Relaxed structures from a DFT study of Al(CH3)2 adsorbed on Al-terminated Al3Ti(110)

They can include metastable forms and reference structures, such as a clean host or a free molecule. Learned potentials proposed many of the starting structures, and made any amorphous part.

A slab (Al67C2H6Ti18), relaxed in rev-vdW-DF2 with the first 48 atoms held:
93
Lattice="10.842 0 0 -2.7105 12.9145 0 0 0 25" pbc="T T F"
Al 1.355 2.152 6
Al 4.066 2.152 6
Al 6.776 2.152 6
Al 9.487 2.152 6
Al -1.355 6.457 6
Al 1.355 6.457 6
Al 4.066 6.457 6
Al 6.776 6.457 6
Al -1.355 10.762 6
Al 1.355 10.762 6
Al 4.066 10.762 6
Al 6.776 10.762 6
Al 0 0 7.355
Ti 2.711 0 7.355
Al 5.421 0 7.355
Ti 8.132 0 7.355
Ti 0 4.305 7.355
Al 2.71 4.305 7.355
Ti 5.421 4.305 7.355
Al 8.132 4.305 7.355
Al 0 8.61 7.355
Ti 2.711 8.61 7.355
Al 5.421 8.61 7.355
Ti 8.131 8.61 7.355
Al 1.355 2.152 8.71
Al 4.066 2.152 8.71
Al 6.776 2.152 8.71
Al 9.487 2.152 8.71
Al -1.355 6.457 8.71
Al 1.355 6.457 8.71
Al 4.066 6.457 8.71
Al 6.776 6.457 8.71
Al -1.355 10.762 8.71
Al 1.355 10.762 8.71
Al 4.066 10.762 8.71
Al 6.776 10.762 8.71
Ti 0 0 10.066
Al 2.711 0 10.066
Ti 5.421 0 10.066
Al 8.132 0 10.066
Al 0 4.305 10.066
Ti 2.71 4.305 10.066
Al 5.421 4.305 10.066
Ti 8.132 4.305 10.066
Ti 0 8.61 10.066
Al 2.711 8.61 10.066
Ti 5.421 8.61 10.066
Al 8.131 8.61 10.066
Al 1.355 2.152 11.407
Al 4.066 2.152 11.409
Al 6.776 2.153 11.407
Al 9.487 2.152 11.408
Al 1.353 6.456 11.407
Al 4.068 6.456 11.408
Al 6.779 6.457 11.406
Al 9.483 6.457 11.404
Al -1.358 10.763 11.406
Al 1.353 10.763 11.408
Al 4.068 10.763 11.407
Al 6.78 10.763 11.404
Ti -0.001 4.307 12.788
Ti 5.421 4.307 12.788
Ti 2.71 8.61 12.781
Ti 8.131 8.61 12.782
Ti 0 12.912 12.788
Ti 5.422 12.912 12.788
Al 0.008 8.611 12.924
Al 5.413 8.609 12.923
Al 5.422 0 12.968
Al 2.71 4.305 12.968
Al 8.132 4.316 12.972
Al 8.131 12.903 12.972
Al -1.333 6.46 14.045
Al 6.752 6.458 14.048
Al -1.332 10.761 14.048
Al 6.754 10.759 14.046
Al 1.351 2.151 14.059
Al 4.066 2.152 14.062
Al 6.78 2.154 14.059
Al 9.487 2.152 14.059
Al 1.361 6.467 14.061
Al 4.06 6.466 14.063
Al 1.361 10.753 14.063
Al 4.06 10.753 14.061
Al 8.131 8.609 15.665
H -0.117 8.605 16.333
H 5.537 8.613 16.333
C -1.095 8.603 16.838
C 6.515 8.612 16.838
H -1.134 7.716 17.495
H 6.553 7.729 17.5
H -1.134 9.485 17.502
H 6.555 9.498 17.497

A slab (Al67C2H6Ti18), relaxed in rev-vdW-DF2 with the first 48 atoms held:
93
Lattice="10.842 0 0 -2.7105 12.9145 0 0 0 25" pbc="T T F"
Al 1.355 2.152 6
Al 4.066 2.152 6
Al 6.776 2.152 6
Al 9.487 2.152 6
Al -1.355 6.457 6
Al 1.355 6.457 6
Al 4.066 6.457 6
Al 6.776 6.457 6
Al -1.355 10.762 6
Al 1.355 10.762 6
Al 4.066 10.762 6
Al 6.776 10.762 6
Al 0 0 7.355
Ti 2.711 0 7.355
Al 5.421 0 7.355
Ti 8.132 0 7.355
Ti 0 4.305 7.355
Al 2.71 4.305 7.355
Ti 5.421 4.305 7.355
Al 8.132 4.305 7.355
Al 0 8.61 7.355
Ti 2.711 8.61 7.355
Al 5.421 8.61 7.355
Ti 8.131 8.61 7.355
Al 1.355 2.152 8.71
Al 4.066 2.152 8.71
Al 6.776 2.152 8.71
Al 9.487 2.152 8.71
Al -1.355 6.457 8.71
Al 1.355 6.457 8.71
Al 4.066 6.457 8.71
Al 6.776 6.457 8.71
Al -1.355 10.762 8.71
Al 1.355 10.762 8.71
Al 4.066 10.762 8.71
Al 6.776 10.762 8.71
Ti 0 0 10.066
Al 2.711 0 10.066
Ti 5.421 0 10.066
Al 8.132 0 10.066
Al 0 4.305 10.066
Ti 2.71 4.305 10.066
Al 5.421 4.305 10.066
Ti 8.132 4.305 10.066
Ti 0 8.61 10.066
Al 2.711 8.61 10.066
Ti 5.421 8.61 10.066
Al 8.131 8.61 10.066
Al 1.347 2.15 11.409
Al 4.059 2.158 11.407
Al 6.776 2.159 11.391
Al 9.481 2.152 11.412
Al -1.351 6.456 11.406
Al 1.361 6.454 11.408
Al 4.067 6.463 11.403
Al 6.781 6.459 11.405
Al -1.351 10.762 11.368
Al 1.357 10.761 11.406
Al 4.066 10.765 11.38
Al 6.771 10.755 11.486
Ti 2.704 0.002 12.783
Ti -0.001 4.303 12.79
Ti 5.416 4.321 12.783
Ti 2.714 8.607 12.773
Ti 8.157 8.605 12.753
Ti 5.398 12.91 12.785
Al 5.387 0.017 12.914
Al 2.707 4.31 12.966
Al 8.133 4.322 12.967
Al 0.015 8.589 12.952
Al 5.443 8.644 12.954
Al 8.125 12.86 12.967
Al 6.721 2.231 14.012
Al 9.502 2.173 14.048
Al -1.313 10.747 13.993
Al 4.009 10.726 13.993
Al 1.349 2.144 14.059
Al 4.043 2.155 14.065
Al -1.358 6.466 14.061
Al 1.359 6.46 14.065
Al 4.072 6.466 14.054
Al 6.788 6.486 14.059
Al 1.35 10.765 14.059
Al 6.815 10.672 14.352
Al 7.877 0.021 15.342
C 6.839 10.411 16.36
H 7.379 9.463 16.519
H 5.849 10.312 16.833
H 7.396 11.2 16.892
C 7.579 0.19 17.28
H 6.988 1.091 17.506
H 4.333 12.233 17.686
H 8.539 0.272 17.814

A slab (Al67C2H6Ti18), relaxed in rev-vdW-DF2 with the first 48 atoms held:
93
Lattice="10.842 0 0 -2.7105 12.9145 0 0 0 25" pbc="T T F"
Al 1.355 2.152 6
Al 4.066 2.152 6
Al 6.776 2.152 6
Al 9.487 2.152 6
Al -1.355 6.457 6
Al 1.355 6.457 6
Al 4.066 6.457 6
Al 6.776 6.457 6
Al -1.355 10.762 6
Al 1.355 10.762 6
Al 4.066 10.762 6
Al 6.776 10.762 6
Al 0 0 7.355
Ti 2.711 0 7.355
Al 5.421 0 7.355
Ti 8.132 0 7.355
Ti 0 4.305 7.355
Al 2.71 4.305 7.355
Ti 5.421 4.305 7.355
Al 8.132 4.305 7.355
Al 0 8.61 7.355
Ti 2.711 8.61 7.355
Al 5.421 8.61 7.355
Ti 8.131 8.61 7.355
Al 1.355 2.152 8.71
Al 4.066 2.152 8.71
Al 6.776 2.152 8.71
Al 9.487 2.152 8.71
Al -1.355 6.457 8.71
Al 1.355 6.457 8.71
Al 4.066 6.457 8.71
Al 6.776 6.457 8.71
Al -1.355 10.762 8.71
Al 1.355 10.762 8.71
Al 4.066 10.762 8.71
Al 6.776 10.762 8.71
Ti 0 0 10.066
Al 2.711 0 10.066
Ti 5.421 0 10.066
Al 8.132 0 10.066
Al 0 4.305 10.066
Ti 2.71 4.305 10.066
Al 5.421 4.305 10.066
Ti 8.132 4.305 10.066
Ti 0 8.61 10.066
Al 2.711 8.61 10.066
Ti 5.421 8.61 10.066
Al 8.131 8.61 10.066
Al 6.77 2.15 11.404
Al 1.351 2.153 11.405
Al 4.062 2.158 11.404
Al 9.485 2.152 11.407
Al 4.066 6.46 11.377
Al 6.775 6.456 11.405
Al 9.483 6.456 11.369
Al -1.346 10.76 11.408
Al 1.362 10.762 11.409
Al 4.067 10.768 11.393
Al 6.783 10.767 11.408
Al 1.361 6.449 11.488
Ti 2.714 0.005 12.792
Ti 8.139 0.009 12.781
Ti -0.025 4.298 12.754
Ti 5.418 4.303 12.775
Ti 2.736 8.607 12.786
Ti 8.139 8.61 12.782
Al 5.457 8.628 12.913
Al 0.007 0.012 12.972
Al 5.421 0.01 12.958
Al 2.69 4.338 12.954
Al 8.117 4.285 12.952
Al 0.008 8.553 12.967
Al 4.122 6.422 13.989
Al 9.448 6.44 13.996
Al 1.341 10.779 14.046
Al 4.126 10.842 14.013
Al 1.349 2.179 14.061
Al 4.062 2.157 14.057
Al 6.771 2.156 14.062
Al 9.489 2.164 14.062
Al 6.784 6.463 14.056
Al -1.347 10.757 14.058
Al 6.803 10.766 14.067
Al 1.318 6.364 14.356
Al 2.988 8.632 15.342
C 1.305 6.109 16.365
H 0.774 5.156 16.53
H 2.296 6.022 16.837
H 0.742 6.895 16.894
C 3.311 8.786 17.277
H 3.862 9.71 17.508
H 3.897 7.934 17.655
H 2.36 8.809 17.831

A slab (Al67C2H6Ti18), relaxed in rev-vdW-DF2 with the first 48 atoms held:
93
Lattice="10.842 0 0 -2.7105 12.9145 0 0 0 25" pbc="T T F"
Al 1.355 2.152 6
Al 4.066 2.152 6
Al 6.776 2.152 6
Al 9.487 2.152 6
Al -1.355 6.457 6
Al 1.355 6.457 6
Al 4.066 6.457 6
Al 6.776 6.457 6
Al -1.355 10.762 6
Al 1.355 10.762 6
Al 4.066 10.762 6
Al 6.776 10.762 6
Al 0 0 7.355
Ti 2.711 0 7.355
Al 5.421 0 7.355
Ti 8.132 0 7.355
Ti 0 4.305 7.355
Al 2.71 4.305 7.355
Ti 5.421 4.305 7.355
Al 8.132 4.305 7.355
Al 0 8.61 7.355
Ti 2.711 8.61 7.355
Al 5.421 8.61 7.355
Ti 8.131 8.61 7.355
Al 1.355 2.152 8.71
Al 4.066 2.152 8.71
Al 6.776 2.152 8.71
Al 9.487 2.152 8.71
Al -1.355 6.457 8.71
Al 1.355 6.457 8.71
Al 4.066 6.457 8.71
Al 6.776 6.457 8.71
Al -1.355 10.762 8.71
Al 1.355 10.762 8.71
Al 4.066 10.762 8.71
Al 6.776 10.762 8.71
Ti 0 0 10.066
Al 2.711 0 10.066
Ti 5.421 0 10.066
Al 8.132 0 10.066
Al 0 4.305 10.066
Ti 2.71 4.305 10.066
Al 5.421 4.305 10.066
Ti 8.132 4.305 10.066
Ti 0 8.61 10.066
Al 2.711 8.61 10.066
Ti 5.421 8.61 10.066
Al 8.131 8.61 10.066
Al 1.346 2.15 11.409
Al 4.059 2.158 11.407
Al 6.776 2.159 11.391
Al 9.481 2.152 11.412
Al -1.351 6.457 11.406
Al 1.361 6.454 11.408
Al 4.067 6.463 11.403
Al 6.781 6.459 11.405
Al -1.351 10.762 11.368
Al 1.357 10.761 11.406
Al 4.066 10.765 11.38
Al 6.771 10.755 11.486
Ti 2.704 0.002 12.783
Ti -0.001 4.303 12.79
Ti 5.416 4.321 12.783
Ti 2.714 8.607 12.773
Ti 8.157 8.605 12.753
Ti 5.397 12.91 12.785
Al 5.387 0.017 12.914
Al 2.707 4.31 12.966
Al 8.133 4.322 12.966
Al 0.015 8.589 12.952
Al 5.443 8.644 12.954
Al 8.125 12.86 12.967
Al 6.721 2.232 14.011
Al 9.502 2.172 14.048
Al -1.314 10.747 13.993
Al 4.008 10.725 13.992
Al 1.349 2.144 14.059
Al 4.043 2.156 14.065
Al -1.358 6.466 14.062
Al 1.359 6.46 14.065
Al 4.072 6.466 14.054
Al 6.788 6.486 14.059
Al 1.35 10.765 14.059
Al 6.814 10.674 14.352
Al 7.869 0.021 15.341
C 6.839 10.416 16.36
H 7.379 9.469 16.522
H 5.85 10.318 16.834
H 7.395 11.207 16.891
C 7.56 0.186 17.278
H 6.972 1.088 17.503
H 4.307 12.23 17.677
H 8.517 0.261 17.818

A slab (Al67C2H6Ti18), relaxed in rev-vdW-DF2 with the first 48 atoms held:
93
Lattice="10.842 0 0 -2.7105 12.9145 0 0 0 25" pbc="T T F"
Al 1.355 2.152 6
Al 4.066 2.152 6
Al 6.776 2.152 6
Al 9.487 2.152 6
Al -1.355 6.457 6
Al 1.355 6.457 6
Al 4.066 6.457 6
Al 6.776 6.457 6
Al -1.355 10.762 6
Al 1.355 10.762 6
Al 4.066 10.762 6
Al 6.776 10.762 6
Al 0 0 7.355
Ti 2.711 0 7.355
Al 5.421 0 7.355
Ti 8.132 0 7.355
Ti 0 4.305 7.355
Al 2.71 4.305 7.355
Ti 5.421 4.305 7.355
Al 8.132 4.305 7.355
Al 0 8.61 7.355
Ti 2.711 8.61 7.355
Al 5.421 8.61 7.355
Ti 8.131 8.61 7.355
Al 1.355 2.152 8.71
Al 4.066 2.152 8.71
Al 6.776 2.152 8.71
Al 9.487 2.152 8.71
Al -1.355 6.457 8.71
Al 1.355 6.457 8.71
Al 4.066 6.457 8.71
Al 6.776 6.457 8.71
Al -1.355 10.762 8.71
Al 1.355 10.762 8.71
Al 4.066 10.762 8.71
Al 6.776 10.762 8.71
Ti 0 0 10.066
Al 2.711 0 10.066
Ti 5.421 0 10.066
Al 8.132 0 10.066
Al 0 4.305 10.066
Ti 2.71 4.305 10.066
Al 5.421 4.305 10.066
Ti 8.132 4.305 10.066
Ti 0 8.61 10.066
Al 2.711 8.61 10.066
Ti 5.421 8.61 10.066
Al 8.131 8.61 10.066
Al 1.355 2.153 11.407
Al 4.066 2.153 11.408
Al 6.776 2.152 11.407
Al 9.487 2.152 11.409
Al -1.353 6.456 11.408
Al 1.358 6.456 11.407
Al 4.062 6.457 11.403
Al 6.774 6.456 11.407
Al -1.353 10.763 11.407
Al 1.359 10.763 11.404
Al 4.062 10.763 11.406
Al 6.774 10.763 11.408
Ti 0 4.308 12.788
Ti 5.42 4.307 12.788
Ti 2.711 8.61 12.781
Ti 8.131 8.61 12.781
Ti 0.001 12.912 12.788
Ti 5.421 12.912 12.788
Al -0.008 8.609 12.922
Al 5.428 8.611 12.924
Al 0.001 0.001 12.968
Al 2.71 4.317 12.972
Al 8.131 4.305 12.968
Al 2.71 12.903 12.972
Al 1.331 6.459 14.048
Al 4.087 6.461 14.045
Al 1.333 10.758 14.046
Al 4.089 10.762 14.048
Al 1.359 2.154 14.059
Al 4.066 2.152 14.059
Al 6.772 2.151 14.059
Al 9.486 2.153 14.062
Al 6.782 6.466 14.061
Al 9.481 6.467 14.063
Al -1.361 10.752 14.061
Al 6.782 10.754 14.062
Al 2.709 8.609 15.665
H 0.118 8.616 16.349
H 5.306 8.601 16.324
C 1.099 8.616 16.847
C 4.33 8.599 16.834
H 1.143 7.735 17.511
H 4.293 7.71 17.489
H 1.146 9.503 17.504
H 4.294 9.478 17.5

A slab (Al67C2H6Ti18), relaxed in rev-vdW-DF2 with the first 48 atoms held:
93
Lattice="10.842 0 0 -2.7105 12.9145 0 0 0 25" pbc="T T F"
Al 1.355 2.152 6
Al 4.066 2.152 6
Al 6.776 2.152 6
Al 9.487 2.152 6
Al -1.355 6.457 6
Al 1.355 6.457 6
Al 4.066 6.457 6
Al 6.776 6.457 6
Al -1.355 10.762 6
Al 1.355 10.762 6
Al 4.066 10.762 6
Al 6.776 10.762 6
Al 0 0 7.355
Ti 2.711 0 7.355
Al 5.421 0 7.355
Ti 8.132 0 7.355
Ti 0 4.305 7.355
Al 2.71 4.305 7.355
Ti 5.421 4.305 7.355
Al 8.132 4.305 7.355
Al 0 8.61 7.355
Ti 2.711 8.61 7.355
Al 5.421 8.61 7.355
Ti 8.131 8.61 7.355
Al 1.355 2.152 8.71
Al 4.066 2.152 8.71
Al 6.776 2.152 8.71
Al 9.487 2.152 8.71
Al -1.355 6.457 8.71
Al 1.355 6.457 8.71
Al 4.066 6.457 8.71
Al 6.776 6.457 8.71
Al -1.355 10.762 8.71
Al 1.355 10.762 8.71
Al 4.066 10.762 8.71
Al 6.776 10.762 8.71
Ti 0 0 10.066
Al 2.711 0 10.066
Ti 5.421 0 10.066
Al 8.132 0 10.066
Al 0 4.305 10.066
Ti 2.71 4.305 10.066
Al 5.421 4.305 10.066
Ti 8.132 4.305 10.066
Ti 0 8.61 10.066
Al 2.711 8.61 10.066
Ti 5.421 8.61 10.066
Al 8.131 8.61 10.066
Al 1.355 2.149 11.377
Al 6.779 2.153 11.369
Al 9.488 2.153 11.405
Al -1.349 6.46 11.404
Al 1.359 6.452 11.404
Al 4.07 6.457 11.406
Al 6.778 6.458 11.407
Al -1.356 10.756 11.393
Al 1.349 10.762 11.408
Al 4.057 10.764 11.408
Al 6.77 10.757 11.408
Al 4.06 2.161 11.488
Ti 2.686 0.003 12.786
Ti 8.124 -0.001 12.782
Ti 0.004 4.306 12.774
Ti 5.446 4.311 12.754
Ti 2.707 8.604 12.792
Ti 8.124 8.6 12.78
Al 8.096 12.895 12.914
Al 5.414 0.056 12.967
Al 2.732 4.272 12.954
Al 8.147 4.325 12.952
Al 0.001 8.6 12.958
Al 5.415 8.597 12.972
Al 1.299 2.189 13.988
Al 6.816 2.169 13.995
Al -1.416 10.68 14.013
Al 1.37 10.747 14.046
Al 9.479 2.146 14.056
Al 4.073 6.431 14.062
Al 6.774 6.446 14.062
Al -1.35 6.453 14.062
Al 1.36 6.452 14.057
Al 4.058 10.767 14.059
Al 6.749 10.758 14.066
Al 4.104 2.243 14.357
Al -0.287 12.893 15.341
C 4.12 2.488 16.367
H 4.7 3.409 16.544
H 3.128 2.628 16.825
H 4.631 1.67 16.901
C -0.618 12.738 17.275
H -1.27 11.878 17.49
H 1.612 0.729 17.677
H 0.328 12.591 17.82
